Relaxed crystal structures

Ca3MgHfSi3O12 (Ia-3), relaxed in r2SCAN:
{"group": "Ia-3", "cell": {"a": 12.214}, "sites": [["Ca", "24d", 0.1325, 0, 0.25], ["Hf", "8a", 0, 0, 0], ["Mg", "8b", 0.25, 0.25, 0.25], ["Si", "24d", 0.374, 0, 0.25], ["O", "48e", 0.037, 0.0479, 0.658], ["O", "48e", 0.8025, 0.2934, 0.5919]]}
